Relaxed structures from a DFT study of an adlayer of atomic Al on Al/Sc-terminated Al3Sc(111)

They can include metastable forms and reference structures, such as a clean host or a free molecule. Learned potentials proposed many of the starting structures, and made any amorphous part.

A slab (Al64Sc16), relaxed in rev-vdW-DF2 with the first 32 atoms held:
80
Lattice="11.5808 0 0 -5.7904 10.0292 0 0 0 25" pbc="T T F"
Sc 0 0 6
Al 2.895 0 6
Sc 5.79 0 6
Al 8.686 0 6
Al -1.448 2.507 6
Al 1.448 2.507 6
Al 4.343 2.507 6
Al 7.238 2.507 6
Sc -2.895 5.015 6
Al 0 5.015 6
Sc 2.895 5.015 6
Al 5.79 5.015 6
Al -4.343 7.522 6
Al -1.448 7.522 6
Al 1.448 7.522 6
Al 4.343 7.522 6
Al 1.448 0.836 8.364
Al 4.343 0.836 8.364
Al 7.238 0.836 8.364
Al 10.133 0.836 8.364
Sc 0 3.343 8.364
Al 2.895 3.343 8.364
Sc 5.79 3.343 8.364
Al 8.686 3.343 8.364
Al -1.448 5.85 8.364
Al 1.448 5.85 8.364
Al 4.343 5.85 8.364
Al 7.238 5.85 8.364
Sc -2.895 8.358 8.364
Al 0 8.358 8.364
Sc 2.895 8.358 8.364
Al 5.79 8.358 8.364
Al -0.003 1.691 10.744
Sc 2.89 1.675 10.748
Al 5.787 1.691 10.744
Sc 8.68 1.675 10.748
Al -1.446 4.178 10.736
Al 1.429 4.172 10.744
Al 4.345 4.178 10.736
Al 7.22 4.172 10.744
Al -2.898 6.705 10.744
Sc -0.005 6.689 10.748
Al 2.892 6.705 10.744
Sc 5.785 6.689 10.748
Al -4.341 9.192 10.735
Al -1.466 9.186 10.744
Al 1.449 9.193 10.736
Al 4.324 9.186 10.744
Sc 5.779 0.007 13.057
Sc 11.57 0.006 13.056
Sc 2.884 5.021 13.057
Sc 8.675 5.021 13.057
Al 2.889 0.002 13.181
Al 8.68 0.002 13.181
Al 1.433 2.516 13.199
Al 4.338 2.511 13.181
Al 7.224 2.516 13.198
Al 10.129 2.511 13.181
Al -0.006 5.017 13.181
Al 5.785 5.016 13.181
Al -1.462 7.53 13.198
Al 1.443 7.526 13.181
Al 4.328 7.53 13.198
Al 7.233 7.526 13.18
Al 10.11 0.85 15.55
Al 1.473 0.86 15.534
Al 7.265 0.859 15.533
Al 2.886 3.309 15.534
Al 8.679 3.308 15.533
Al -1.423 5.875 15.533
Al 4.37 5.874 15.533
Al 7.214 5.865 15.55
Al -0.008 8.323 15.533
Al 5.783 8.323 15.533
Al 4.317 0.85 15.551
Al 1.423 5.865 15.55
Al 0.03 3.327 15.695
Al 5.822 3.324 15.695
Al -2.865 8.341 15.695
Al 2.926 8.339 15.695

A slab (Al64Sc16), relaxed in rev-vdW-DF2 with the first 32 atoms held:
80
Lattice="11.5808 0 0 -5.7904 10.0292 0 0 0 25" pbc="T T F"
Sc 0 0 6
Al 2.895 0 6
Sc 5.79 0 6
Al 8.686 0 6
Al -1.448 2.507 6
Al 1.448 2.507 6
Al 4.343 2.507 6
Al 7.238 2.507 6
Sc -2.895 5.015 6
Al 0 5.015 6
Sc 2.895 5.015 6
Al 5.79 5.015 6
Al -4.343 7.522 6
Al -1.448 7.522 6
Al 1.448 7.522 6
Al 4.343 7.522 6
Al 1.448 0.836 8.364
Al 4.343 0.836 8.364
Al 7.238 0.836 8.364
Al 10.133 0.836 8.364
Sc 0 3.343 8.364
Al 2.895 3.343 8.364
Sc 5.79 3.343 8.364
Al 8.686 3.343 8.364
Al -1.448 5.85 8.364
Al 1.448 5.85 8.364
Al 4.343 5.85 8.364
Al 7.238 5.85 8.364
Sc -2.895 8.358 8.364
Al 0 8.358 8.364
Sc 2.895 8.358 8.364
Al 5.79 8.358 8.364
Al -0.006 1.696 10.728
Al 5.785 1.696 10.728
Al -1.444 4.177 10.721
Al 1.423 4.172 10.728
Al 4.347 4.177 10.721
Al 7.214 4.172 10.728
Al -2.901 6.711 10.728
Al 2.889 6.711 10.728
Al -4.339 9.191 10.721
Al -1.472 9.186 10.728
Al 1.452 9.191 10.721
Al 4.319 9.186 10.728
Sc 2.887 1.677 10.779
Sc 8.677 1.677 10.779
Sc -0.009 6.691 10.779
Sc 5.782 6.691 10.779
Sc 5.775 0.009 13.032
Sc 11.565 0.009 13.032
Sc 2.879 5.024 13.032
Sc 8.67 5.024 13.032
Al 2.879 0.018 13.201
Al 8.67 0.018 13.201
Al 1.446 2.508 13.217
Al 4.319 2.512 13.201
Al 7.236 2.508 13.217
Al 10.109 2.512 13.201
Al -0.016 5.033 13.201
Al 5.774 5.033 13.201
Al -1.449 7.523 13.217
Al 1.424 7.527 13.201
Al 4.341 7.523 13.217
Al 7.214 7.527 13.201
Al -0.023 1.713 15.527
Al 5.767 1.712 15.527
Al -1.465 4.189 15.535
Al 1.401 4.179 15.527
Al 4.325 4.189 15.535
Al 7.191 4.179 15.527
Al -2.918 6.727 15.527
Al 2.872 6.727 15.527
Al -4.361 9.204 15.535
Al -1.495 9.194 15.527
Al 1.43 9.204 15.535
Al 4.296 9.193 15.527
Al 2.83 1.709 15.749
Al 8.621 1.709 15.749
Al -0.065 6.724 15.749
Al 5.726 6.724 15.749

A slab (Al64Sc16), relaxed in rev-vdW-DF2 with the first 32 atoms held:
80
Lattice="11.5808 0 0 -5.7904 10.0292 0 0 0 25" pbc="T T F"
Sc 0 0 6
Al 2.895 0 6
Sc 5.79 0 6
Al 8.686 0 6
Al -1.448 2.507 6
Al 1.448 2.507 6
Al 4.343 2.507 6
Al 7.238 2.507 6
Sc -2.895 5.015 6
Al 0 5.015 6
Sc 2.895 5.015 6
Al 5.79 5.015 6
Al -4.343 7.522 6
Al -1.448 7.522 6
Al 1.448 7.522 6
Al 4.343 7.522 6
Al 1.448 0.836 8.364
Al 4.343 0.836 8.364
Al 7.238 0.836 8.364
Al 10.133 0.836 8.364
Sc 0 3.343 8.364
Al 2.895 3.343 8.364
Sc 5.79 3.343 8.364
Al 8.686 3.343 8.364
Al -1.448 5.85 8.364
Al 1.448 5.85 8.364
Al 4.343 5.85 8.364
Al 7.238 5.85 8.364
Sc -2.895 8.358 8.364
Al 0 8.358 8.364
Sc 2.895 8.358 8.364
Al 5.79 8.358 8.364
Al -0.005 1.695 10.728
Al 5.785 1.696 10.728
Al -1.443 4.176 10.721
Al 1.424 4.171 10.728
Al 4.348 4.176 10.721
Al 7.215 4.172 10.728
Al -2.9 6.71 10.728
Al 2.89 6.711 10.728
Al -4.338 9.19 10.721
Al -1.471 9.185 10.728
Al 1.453 9.191 10.721
Al 4.319 9.187 10.728
Sc 2.887 1.676 10.778
Sc 8.677 1.677 10.779
Sc -0.008 6.691 10.778
Sc 5.782 6.691 10.779
Sc 5.774 0.01 13.032
Sc 11.566 0.008 13.034
Sc 2.879 5.024 13.032
Sc 8.671 5.022 13.034
Al 2.879 0.016 13.2
Al 8.67 0.017 13.201
Al 1.447 2.508 13.216
Al 4.32 2.515 13.199
Al 7.237 2.508 13.216
Al 10.111 2.511 13.202
Al -0.016 5.031 13.2
Al 5.775 5.032 13.201
Al -1.448 7.522 13.216
Al 1.425 7.529 13.199
Al 4.342 7.523 13.216
Al 7.216 7.525 13.202
Al -0.021 1.709 15.529
Al 5.768 1.713 15.527
Al -1.463 4.188 15.537
Al 1.403 4.175 15.526
Al 4.326 4.189 15.535
Al 7.193 4.179 15.53
Al -2.916 6.723 15.529
Al 2.873 6.728 15.527
Al -4.358 9.202 15.538
Al -1.492 9.19 15.526
Al 1.431 9.204 15.535
Al 4.297 9.194 15.53
Al 2.829 1.708 15.747
Al -0.066 6.723 15.746
Al 8.624 1.708 15.75
Al 5.729 6.722 15.75

A slab (Al66Sc16), relaxed in rev-vdW-DF2 with the first 32 atoms held:
82
Lattice="11.5808 0 0 -5.7904 10.0292 0 0 0 25" pbc="T T F"
Sc 0 0 6
Al 2.895 0 6
Sc 5.79 0 6
Al 8.686 0 6
Al -1.448 2.507 6
Al 1.448 2.507 6
Al 4.343 2.507 6
Al 7.238 2.507 6
Sc -2.895 5.015 6
Al 0 5.015 6
Sc 2.895 5.015 6
Al 5.79 5.015 6
Al -4.343 7.522 6
Al -1.448 7.522 6
Al 1.448 7.522 6
Al 4.343 7.522 6
Al 1.448 0.836 8.364
Al 4.343 0.836 8.364
Al 7.238 0.836 8.364
Al 10.133 0.836 8.364
Sc 0 3.343 8.364
Al 2.895 3.343 8.364
Sc 5.79 3.343 8.364
Al 8.686 3.343 8.364
Al -1.448 5.85 8.364
Al 1.448 5.85 8.364
Al 4.343 5.85 8.364
Al 7.238 5.85 8.364
Sc -2.895 8.358 8.364
Al 0 8.358 8.364
Sc 2.895 8.358 8.364
Al 5.79 8.358 8.364
Sc 2.877 1.678 10.742
Al 5.779 1.676 10.697
Sc 8.672 1.667 10.735
Al -1.442 4.177 10.716
Al 1.436 4.179 10.706
Al 4.353 4.18 10.715
Al 7.228 4.192 10.723
Al -2.899 6.715 10.731
Al 2.901 6.703 10.732
Al -1.48 9.183 10.73
Al 1.452 9.185 10.726
Al -0.016 1.662 10.797
Sc 0.008 6.703 10.786
Sc 5.787 6.684 10.782
Al -4.384 9.209 10.781
Al 4.346 9.192 10.8
Sc 5.758 0.019 13.005
Sc 2.895 4.981 13.015
Sc -2.887 5.051 13.002
Al 2.879 0.006 13.139
Al 4.379 2.506 13.062
Al 7.235 2.549 13.074
Al 10.058 2.518 13.133
Al 0.014 5.009 13.087
Al 2.839 9.993 13.149
Al 1.413 2.525 13.191
Al -1.46 7.52 13.212
Al 4.272 7.517 13.191
Al 7.219 7.548 13.179
Al 5.782 5.03 13.315
Al 1.427 7.511 13.325
Sc 11.537 0.041 13.376
Al 1.424 4.317 15.441
Al 4.254 0.5 15.485
Al 6.424 1.943 15.535
Al 3.919 3.331 15.532
Al 8.506 3.459 15.46
Al -1.111 5.339 15.475
Al -3.643 6.354 15.546
Al 1.179 9.309 15.537
Al 3.676 6.051 15.628
Al -3.879 9.012 15.634
Al 9.263 0.601 15.743
Al -0.571 2.552 15.71
Al 5.163 8.181 15.685
Al 1.858 1.637 15.805
Al -1.34 7.943 15.95
Al 6.069 4.684 16.226
Al 1.133 6.806 16.25
Al -0.017 0.256 17.131

A slab (Al66Sc16), relaxed in rev-vdW-DF2 with the first 32 atoms held:
82
Lattice="11.5808 0 0 -5.7904 10.0292 0 0 0 25" pbc="T T F"
Sc 0 0 6
Al 2.895 0 6
Sc 5.79 0 6
Al 8.686 0 6
Al -1.448 2.507 6
Al 1.448 2.507 6
Al 4.343 2.507 6
Al 7.238 2.507 6
Sc -2.895 5.015 6
Al 0 5.015 6
Sc 2.895 5.015 6
Al 5.79 5.015 6
Al -4.343 7.522 6
Al -1.448 7.522 6
Al 1.448 7.522 6
Al 4.343 7.522 6
Al 1.448 0.836 8.364
Al 4.343 0.836 8.364
Al 7.238 0.836 8.364
Al 10.133 0.836 8.364
Sc 0 3.343 8.364
Al 2.895 3.343 8.364
Sc 5.79 3.343 8.364
Al 8.686 3.343 8.364
Al -1.448 5.85 8.364
Al 1.448 5.85 8.364
Al 4.343 5.85 8.364
Al 7.238 5.85 8.364
Sc -2.895 8.358 8.364
Al 0 8.358 8.364
Sc 2.895 8.358 8.364
Al 5.79 8.358 8.364
Al -0.008 1.698 10.718
Al 5.781 1.691 10.739
Sc 8.672 1.67 10.736
Al 1.438 4.183 10.698
Al 4.358 4.186 10.726
Sc -0.003 6.681 10.742
Al 2.896 6.716 10.72
Al -4.332 9.186 10.713
Al -1.471 9.181 10.738
Al 1.431 9.203 10.706
Al 4.335 9.193 10.723
Sc 2.909 1.691 10.782
Al -1.475 4.18 10.788
Al 7.243 4.188 10.803
Al -2.901 6.66 10.788
Sc 5.778 6.689 10.783
Sc 0.027 0.009 12.987
Sc 2.859 5.051 13
Sc -0.033 10.017 13.038
Al 1.424 2.539 13.073
Al 7.181 2.488 13.15
Al -0.009 4.973 13.135
Al 1.461 7.585 13.094
Al -2.929 10.026 13.122
Al 2.921 10.026 13.094
Al 10.107 2.462 13.171
Al 5.753 4.975 13.191
Al -1.429 7.502 13.167
Al 7.223 7.506 13.175
Al 4.348 7.529 13.311
Al 4.31 2.507 13.364
Sc 8.686 4.992 13.382
Al 1.524 4.033 15.424
Al 10.207 0.554 15.488
Al 1.199 1.399 15.468
Al 2.03 6.685 15.535
Al -0.2 8.382 15.507
Al -4.948 8.757 15.52
Al 5.876 1.387 15.582
Al 4.208 4.981 15.578
Al -2.685 7.306 15.63
Al 2.093 9.506 15.613
Al 7.799 3.148 15.685
Al -0.555 5.767 15.729
Al 6.701 5.846 15.698
Al -2.303 9.971 15.742
Al -1.089 3.192 15.835
Al 4.379 7.687 16.172
Al 3.573 2.521 16.341
Al -2.734 5.061 17.148

A slab (Al66Sc16), relaxed in rev-vdW-DF2 with the first 32 atoms held:
82
Lattice="11.5808 0 0 -5.7904 10.0292 0 0 0 25" pbc="T T F"
Sc 0 0 6
Al 2.895 0 6
Sc 5.79 0 6
Al 8.686 0 6
Al -1.448 2.507 6
Al 1.448 2.507 6
Al 4.343 2.507 6
Al 7.238 2.507 6
Sc -2.895 5.015 6
Al 0 5.015 6
Sc 2.895 5.015 6
Al 5.79 5.015 6
Al -4.343 7.522 6
Al -1.448 7.522 6
Al 1.448 7.522 6
Al 4.343 7.522 6
Al 1.448 0.836 8.364
Al 4.343 0.836 8.364
Al 7.238 0.836 8.364
Al 10.133 0.836 8.364
Sc 0 3.343 8.364
Al 2.895 3.343 8.364
Sc 5.79 3.343 8.364
Al 8.686 3.343 8.364
Al -1.448 5.85 8.364
Al 1.448 5.85 8.364
Al 4.343 5.85 8.364
Al 7.238 5.85 8.364
Sc -2.895 8.358 8.364
Al 0 8.358 8.364
Sc 2.895 8.358 8.364
Al 5.79 8.358 8.364
Al -0.009 1.678 10.699
Al 5.788 1.698 10.736
Sc 8.688 1.677 10.743
Al 1.421 4.173 10.718
Al 4.354 4.174 10.712
Sc -0.006 6.699 10.736
Al 2.891 6.693 10.723
Al -4.341 9.177 10.728
Al -1.47 9.192 10.738
Al 1.43 9.204 10.706
Al 4.317 9.179 10.719
Sc 2.884 1.65 10.781
Al -1.462 4.202 10.788
Al 7.257 4.197 10.787
Al -2.901 6.678 10.803
Sc 5.782 6.696 10.783
Sc 5.782 0.036 13.037
Sc 11.531 0.012 13.002
Sc 2.901 4.988 12.988
Al -1.417 2.534 13.138
Al 1.407 2.512 13.074
Al 4.327 2.539 13.119
Al 1.46 7.501 13.096
Al -1.458 7.581 13.148
Al 2.845 9.986 13.093
Al 7.262 2.5 13.164
Al 5.797 5.034 13.173
Al 0.026 5.058 13.164
Al -4.326 7.572 13.193
Al 4.337 7.513 13.308
Al 2.879 0.028 13.364
Sc -2.876 5.023 13.38
Al 0.166 1.678 15.428
Al 7.121 0.989 15.501
Al 2.283 3.274 15.471
Al 4.42 4.912 15.518
Al 1.72 5.922 15.488
Al 3.917 9.937 15.53
Al 6.81 3.679 15.63
Al 1.508 8.472 15.62
Al -5.097 8.908 15.581
Al -1.149 9.26 15.584
Al 4.691 2.017 15.732
Al 9.205 2.6 15.739
Al 6.961 6.311 15.699
Al -1.753 6.724 15.681
Al -0.429 4.365 15.818
Al 4.224 7.401 16.164
Al 2.502 0.659 16.344
Al 8.729 4.845 17.146

A slab (Al66Sc16), relaxed in rev-vdW-DF2 with the first 32 atoms held:
82
Lattice="11.5808 0 0 -5.7904 10.0292 0 0 0 25" pbc="T T F"
Sc 0 0 6
Al 2.895 0 6
Sc 5.79 0 6
Al 8.686 0 6
Al -1.448 2.507 6
Al 1.448 2.507 6
Al 4.343 2.507 6
Al 7.238 2.507 6
Sc -2.895 5.015 6
Al 0 5.015 6
Sc 2.895 5.015 6
Al 5.79 5.015 6
Al -4.343 7.522 6
Al -1.448 7.522 6
Al 1.448 7.522 6
Al 4.343 7.522 6
Al 1.448 0.836 8.364
Al 4.343 0.836 8.364
Al 7.238 0.836 8.364
Al 10.133 0.836 8.364
Sc 0 3.343 8.364
Al 2.895 3.343 8.364
Sc 5.79 3.343 8.364
Al 8.686 3.343 8.364
Al -1.448 5.85 8.364
Al 1.448 5.85 8.364
Al 4.343 5.85 8.364
Al 7.238 5.85 8.364
Sc -2.895 8.358 8.364
Al 0 8.358 8.364
Sc 2.895 8.358 8.364
Al 5.79 8.358 8.364
Al 5.771 1.684 10.725
Sc 8.67 1.668 10.727
Al 1.426 4.17 10.74
Al 4.352 4.166 10.726
Al 2.896 6.69 10.695
Sc 5.781 6.686 10.739
Al -1.48 9.183 10.721
Al 1.443 9.198 10.707
Al 0.001 1.661 10.759
Sc 2.889 1.675 10.774
Al -1.458 4.191 10.751
Al 7.246 4.185 10.751
Al -2.899 6.691 10.781
Sc 0.005 6.685 10.752
Al -4.372 9.208 10.764
Al 4.343 9.21 10.77
Al -1.433 2.537 13.015
Sc 2.932 5.051 13.019
Sc -0.053 10.006 12.995
Al 7.198 2.457 13.102
Al 5.808 4.996 13.097
Al 1.468 7.549 13.055
Al 7.223 7.524 13.133
Al 4.31 7.552 13.131
Al -2.925 10.014 13.13
Al 8.644 0.025 13.233
Al 1.465 2.565 13.184
Al 0.018 5.036 13.228
Sc 8.679 5.011 13.21
Al -1.44 7.523 13.179
Sc 11.558 0.016 13.27
Al 4.322 2.502 13.283
Al -0.198 3.065 15.38
Al 2.59 6.745 15.431
Al 0.454 8.335 15.438
Al 9.108 1.929 15.477
Al 7.03 3.611 15.521
Al 4.711 5.131 15.538
Al -1.65 9.916 15.517
Al 6.632 0.993 15.589
Al 7.2 6.171 15.585
Al -4.106 8.863 15.626
Al 1.913 1.428 15.706
Al 2.297 4.024 15.741
Al 5.07 7.851 15.707
Al -1.956 7.138 15.832
Al 4.475 2.494 16.138
Al 0.169 5.642 16.06
Al 2.936 9.394 16.057
Al 11.195 0.395 16.517

A slab (Al67Sc16), relaxed in rev-vdW-DF2 with the first 32 atoms held:
83
Lattice="11.5808 0 0 -5.7904 10.0292 0 0 0 25" pbc="T T F"
Sc 0 0 6
Al 2.895 0 6
Sc 5.79 0 6
Al 8.686 0 6
Al -1.448 2.507 6
Al 1.448 2.507 6
Al 4.343 2.507 6
Al 7.238 2.507 6
Sc -2.895 5.015 6
Al 0 5.015 6
Sc 2.895 5.015 6
Al 5.79 5.015 6
Al -4.343 7.522 6
Al -1.448 7.522 6
Al 1.448 7.522 6
Al 4.343 7.522 6
Al 1.448 0.836 8.364
Al 4.343 0.836 8.364
Al 7.238 0.836 8.364
Al 10.133 0.836 8.364
Sc 0 3.343 8.364
Al 2.895 3.343 8.364
Sc 5.79 3.343 8.364
Al 8.686 3.343 8.364
Al -1.448 5.85 8.364
Al 1.448 5.85 8.364
Al 4.343 5.85 8.364
Al 7.238 5.85 8.364
Sc -2.895 8.358 8.364
Al 0 8.358 8.364
Sc 2.895 8.358 8.364
Al 5.79 8.358 8.364
Al -0.006 1.666 10.75
Sc 2.885 1.684 10.747
Al 5.787 1.68 10.72
Sc 8.677 1.665 10.747
Al 1.431 4.18 10.734
Al 4.344 4.186 10.693
Al 2.885 6.708 10.723
Sc 5.783 6.684 10.737
Al -1.483 9.186 10.725
Al 1.439 9.188 10.72
Al 4.351 9.205 10.745
Al -1.462 4.191 10.754
Al 7.243 4.177 10.768
Al -2.899 6.668 10.752
Sc 0.001 6.691 10.783
Al -4.358 9.204 10.759
Al -1.439 2.511 13.046
Sc 2.944 5.045 13.007
Sc -0.051 10.012 13.005
Al 8.624 0 13.121
Al 4.369 2.524 13.056
Al 5.797 4.994 13.127
Al -4.346 7.535 13.087
Al 4.332 7.558 13.119
Sc -0.004 0.009 13.186
Al 2.889 0.015 13.173
Al 1.459 2.54 13.206
Al 7.231 2.472 13.248
Al 0.054 5.003 13.165
Sc 8.685 5.011 13.212
Al -1.468 7.513 13.155
Al 1.442 7.53 13.297
Al -0.343 3.273 15.381
Al 4.237 3.859 15.438
Al 4.554 1.216 15.463
Al -3.049 6.998 15.5
Al 6.075 8.115 15.531
Al 7.078 0.197 15.558
Al 9.173 1.814 15.611
Al 3.921 6.493 15.586
Al -0.886 8.605 15.58
Al 3.728 9.179 15.555
Al 1.735 4.914 15.662
Al -0.702 5.927 15.715
Al 6.434 5.446 15.783
Al 2.065 2.274 15.944
Al -3.39 9.666 15.921
Al 6.734 2.809 15.999
Al 1.511 7.566 16.175
Al -0.045 0.655 16.435
Al 8.84 4.441 16.476

A slab (Al67Sc16), relaxed in rev-vdW-DF2 with the first 32 atoms held:
83
Lattice="11.5808 0 0 -5.7904 10.0292 0 0 0 25" pbc="T T F"
Sc 0 0 6
Al 2.895 0 6
Sc 5.79 0 6
Al 8.686 0 6
Al -1.448 2.507 6
Al 1.448 2.507 6
Al 4.343 2.507 6
Al 7.238 2.507 6
Sc -2.895 5.015 6
Al 0 5.015 6
Sc 2.895 5.015 6
Al 5.79 5.015 6
Al -4.343 7.522 6
Al -1.448 7.522 6
Al 1.448 7.522 6
Al 4.343 7.522 6
Al 1.448 0.836 8.364
Al 4.343 0.836 8.364
Al 7.238 0.836 8.364
Al 10.133 0.836 8.364
Sc 0 3.343 8.364
Al 2.895 3.343 8.364
Sc 5.79 3.343 8.364
Al 8.686 3.343 8.364
Al -1.448 5.85 8.364
Al 1.448 5.85 8.364
Al 4.343 5.85 8.364
Al 7.238 5.85 8.364
Sc -2.895 8.358 8.364
Al 0 8.358 8.364
Sc 2.895 8.358 8.364
Al 5.79 8.358 8.364
Al -0.006 1.679 10.697
Al 5.785 1.704 10.73
Sc 8.688 1.672 10.729
Al 1.421 4.176 10.728
Al 4.351 4.173 10.732
Al 2.887 6.684 10.722
Al -4.34 9.188 10.731
Al -1.473 9.198 10.727
Al 1.437 9.194 10.695
Al 4.325 9.181 10.717
Sc 2.891 1.672 10.785
Al -1.47 4.206 10.784
Al 7.255 4.199 10.773
Al -2.904 6.675 10.785
Sc -0.009 6.693 10.751
Sc 5.773 6.688 10.793
Sc 5.808 0.019 13.006
Sc 11.53 0.025 13.001
Sc 2.889 4.989 13.024
Al 1.408 2.503 13.118
Al 7.257 2.503 13.109
Al -1.424 2.554 13.093
Al 1.468 7.498 13.075
Al -1.452 7.589 13.142
Al 7.189 7.575 13.102
Al 2.858 10 13.079
Al 4.349 2.521 13.222
Al 5.773 5.016 13.154
Al 2.902 0.019 13.257
Al 0.018 5.025 13.251
Sc -2.889 5.06 13.354
Al 4.335 7.522 13.371
Al 0.045 1.602 15.436
Al -3.147 7.591 15.45
Al 6.998 1.107 15.507
Al 6.77 3.797 15.496
Al 4.33 4.807 15.536
Al 1.763 5.877 15.534
Al 1.379 8.517 15.542
Al 9.137 2.729 15.61
Al 2.212 3.195 15.591
Al 6.047 8.768 15.559
Al -1.132 9.4 15.571
Al 9.474 0.001 15.652
Al -0.746 6.738 15.684
Al 2.337 0.435 16.043
Al 4.588 2.063 15.99
Al -0.282 4.195 16.143
Al 3.861 7.385 16.221
Al 6.367 6.257 16.518
Al -2.77 5.177 16.709

A slab (Al67Sc16), relaxed in rev-vdW-DF2 with the first 32 atoms held:
83
Lattice="11.5808 0 0 -5.7904 10.0292 0 0 0 25" pbc="T T F"
Sc 0 0 6
Al 2.895 0 6
Sc 5.79 0 6
Al 8.686 0 6
Al -1.448 2.507 6
Al 1.448 2.507 6
Al 4.343 2.507 6
Al 7.238 2.507 6
Sc -2.895 5.015 6
Al 0 5.015 6
Sc 2.895 5.015 6
Al 5.79 5.015 6
Al -4.343 7.522 6
Al -1.448 7.522 6
Al 1.448 7.522 6
Al 4.343 7.522 6
Al 1.448 0.836 8.364
Al 4.343 0.836 8.364
Al 7.238 0.836 8.364
Al 10.133 0.836 8.364
Sc 0 3.343 8.364
Al 2.895 3.343 8.364
Sc 5.79 3.343 8.364
Al 8.686 3.343 8.364
Al -1.448 5.85 8.364
Al 1.448 5.85 8.364
Al 4.343 5.85 8.364
Al 7.238 5.85 8.364
Sc -2.895 8.358 8.364
Al 0 8.358 8.364
Sc 2.895 8.358 8.364
Al 5.79 8.358 8.364
Al -0.005 1.689 10.705
Al 5.789 1.701 10.734
Al 1.419 4.178 10.728
Al 4.348 4.176 10.738
Al 2.885 6.682 10.713
Al -4.34 9.191 10.715
Al -1.466 9.191 10.719
Al 1.446 9.196 10.699
Al 4.327 9.187 10.73
Sc 2.898 1.683 10.766
Sc 8.685 1.671 10.753
Al -1.481 4.202 10.779
Al 7.247 4.194 10.785
Al -2.908 6.677 10.785
Sc -0.016 6.698 10.751
Sc 5.77 6.681 10.778
Sc 0 0.037 12.996
Sc 2.863 5 13.026
Sc 0.026 10.019 13.001
Al -1.426 2.545 13.131
Al 1.437 2.49 13.147
Al 7.24 2.485 13.137
Al -0.001 5.03 13.139
Al 1.483 7.513 13.06
Al 7.186 7.558 13.068
Al -2.864 10.005 13.101
Al 5.728 5.036 13.176
Al -1.43 7.55 13.225
Al 2.883 10.016 13.164
Al 4.344 2.509 13.282
Al 4.339 7.544 13.308
Sc 8.667 5.041 13.36
Al -0.243 1.578 15.485
Al 6.582 3.795 15.476
Al 1.554 5.866 15.468
Al -3.297 7.607 15.457
Al 1.199 8.529 15.505
Al 5.815 8.738 15.527
Al -1.306 9.464 15.513
Al 2.093 0.466 15.628
Al 6.75 1.124 15.571
Al 8.899 2.698 15.633
Al 4.127 4.735 15.603
Al 1.95 3.194 15.702
Al -0.574 4.236 15.762
Al 9.213 0.004 15.908
Al -0.893 6.838 15.978
Al 4.349 2.082 16.134
Al 3.673 7.326 16.091
Al 6.197 6.242 16.418
Al -2.942 5.175 16.72

A slab (Al67Sc16), relaxed in rev-vdW-DF2 with the first 32 atoms held:
83
Lattice="11.5808 0 0 -5.7904 10.0292 0 0 0 25" pbc="T T F"
Sc 0 0 6
Al 2.895 0 6
Sc 5.79 0 6
Al 8.686 0 6
Al -1.448 2.507 6
Al 1.448 2.507 6
Al 4.343 2.507 6
Al 7.238 2.507 6
Sc -2.895 5.015 6
Al 0 5.015 6
Sc 2.895 5.015 6
Al 5.79 5.015 6
Al -4.343 7.522 6
Al -1.448 7.522 6
Al 1.448 7.522 6
Al 4.343 7.522 6
Al 1.448 0.836 8.364
Al 4.343 0.836 8.364
Al 7.238 0.836 8.364
Al 10.133 0.836 8.364
Sc 0 3.343 8.364
Al 2.895 3.343 8.364
Sc 5.79 3.343 8.364
Al 8.686 3.343 8.364
Al -1.448 5.85 8.364
Al 1.448 5.85 8.364
Al 4.343 5.85 8.364
Al 7.238 5.85 8.364
Sc -2.895 8.358 8.364
Al 0 8.358 8.364
Sc 2.895 8.358 8.364
Al 5.79 8.358 8.364
Sc 2.896 1.669 10.729
Al 5.792 1.694 10.717
Al -1.438 4.175 10.732
Al 1.418 4.168 10.73
Al 4.337 4.189 10.695
Al 7.235 4.187 10.722
Al -2.905 6.711 10.728
Al 2.879 6.706 10.728
Al -1.457 9.195 10.696
Al 1.454 9.195 10.73
Al -0.009 1.646 10.772
Sc 8.676 1.685 10.792
Sc -0.002 6.691 10.785
Sc 5.78 6.691 10.752
Al -4.376 9.199 10.785
Al 4.348 9.207 10.784
Sc 5.743 0.031 13.001
Sc -2.875 5.033 13.024
Sc 2.886 4.99 13.008
Al 8.616 0.015 13.099
Al 1.462 2.493 13.107
Al 4.349 2.555 13.075
Al 5.821 5.008 13.079
Al 4.28 7.493 13.141
Al -1.465 7.56 13.117
Al -2.924 9.986 13.096
Al -1.455 2.522 13.151
Al -0.009 5.002 13.216
Al 1.432 7.507 13.262
Al 7.237 7.502 13.255
Al 7.233 2.514 13.368
Sc 5.754 10.003 13.353
Al 3.446 8.963 15.448
Al -1.352 9.185 15.439
Al 0.104 2.266 15.494
Al 2.551 3.412 15.502
Al -1.99 3.873 15.533
Al 7.383 5.563 15.541
Al 7.023 0.407 15.554
Al 2.216 0.751 15.617
Al 4.749 1.823 15.643
Al 4.904 4.582 15.552
Al 2.888 6.316 15.572
Al -1.651 6.513 15.588
Al 5.388 7.312 15.675
Al 0.522 5.027 15.975
Al 0.805 7.789 16.058
Al -3.759 8.174 16.147
Al 7.126 2.992 16.22
Al 9.356 1.386 16.523
Al 5.722 9.843 16.711
